Relaxed structures: Hg0.375Cd0.125Mg0.5Te/Hg0.125Cd0.875Te on CdTe(001)

Each layer is strained to the substrate's lattice, and an alloy is one quasirandom cell.

A superlattice of the two layers (Cd23Hg15Mg10Te48), relaxed in r2SCAN:
96
Lattice="9.232 0 0 0 9.232 0 0 0 38.9139" pbc="T T T"
Hg 9.227 0.004 0.82
Mg 4.624 4.606 0.814
Hg 9.225 4.622 0.817
Hg 4.622 9.219 0.811
Te 2.342 4.623 2.412
Te 6.889 4.655 2.431
Te 2.309 9.228 2.451
Te 6.923 9.214 2.466
Hg 2.314 2.318 4.062
Hg 6.918 2.326 4.055
Cd 2.319 6.914 4.076
Mg 6.922 6.922 4.053
Te 9.201 6.881 5.65
Te 4.617 2.315 5.726
Te 9.23 2.338 5.694
Te 4.658 6.922 5.678
Mg 4.621 9.22 7.247
Mg 4.627 4.632 7.266
Mg 9.223 4.627 7.288
Hg 9.216 9.216 7.276
Te 2.314 4.656 8.824
Te 6.92 4.615 8.86
Te 2.349 9.202 8.862
Te 6.872 9.226 8.896
Cd 2.33 2.322 10.439
Mg 6.917 2.313 10.437
Mg 6.912 6.912 10.448
Mg 2.319 6.918 10.456
Te 9.211 2.311 12.015
Te 4.617 6.87 12.028
Te 9.229 6.926 11.986
Te 4.653 2.34 12.058
Hg 4.627 9.214 13.645
Hg 9.228 9.229 13.648
Mg 4.621 4.612 13.663
Hg 9.221 4.623 13.653
Te 2.332 4.626 15.249
Te 6.892 4.66 15.278
Te 2.31 9.224 15.272
Te 6.928 9.203 15.302
Hg 2.308 2.314 16.885
Hg 6.922 2.321 16.883
Cd 2.315 6.916 16.909
Mg 6.931 6.921 16.902
Te 0 2.316 18.521
Te 4.615 2.312 18.533
Te 4.651 6.924 18.502
Te 9.211 6.918 18.496
Hg 9.23 -0.001 20.145
Cd 4.615 9.226 20.144
Cd 0.002 4.627 20.151
Cd 4.617 4.626 20.15
Te 2.309 4.62 21.78
Te 6.926 4.623 21.782
Te 2.313 9.226 21.781
Te 6.919 9.224 21.785
Cd 2.306 2.308 23.404
Hg 6.924 2.307 23.415
Cd 2.306 6.922 23.418
Cd 6.926 6.922 23.424
Te 0.008 2.307 25.05
Te 4.606 2.307 25.05
Te 4.615 6.924 25.049
Te 0.001 6.924 25.051
Cd -0.001 -0.001 26.68
Cd 4.616 -0.001 26.68
Cd 0 4.615 26.68
Cd 4.616 4.616 26.68
Te 2.308 0 28.312
Te 6.924 0 28.311
Te 2.307 4.615 28.313
Te 6.924 4.615 28.311
Cd 2.308 2.306 29.944
Cd 6.922 2.306 29.943
Cd 2.309 6.925 29.943
Cd 6.922 6.925 29.942
Te -0.001 2.311 31.572
Te 4.615 2.308 31.573
Te -0.001 6.918 31.571
Te 4.616 6.925 31.574
Cd 4.612 0.002 33.203
Hg 9.23 -0.001 33.212
Cd 0.001 4.614 33.207
Cd 4.613 4.615 33.203
Te 2.315 0.001 34.848
Te 2.308 4.613 34.838
Te 6.922 4.622 34.83
Te 6.914 9.229 34.843
Cd 2.313 2.309 36.476
Hg 6.913 2.311 36.475
Cd 2.315 6.92 36.47
Cd 6.915 6.922 36.472
Te 4.609 2.33 38.126
Te 9.23 2.31 38.1
Te 4.615 6.88 38.115
Te 9.231 6.931 38.085
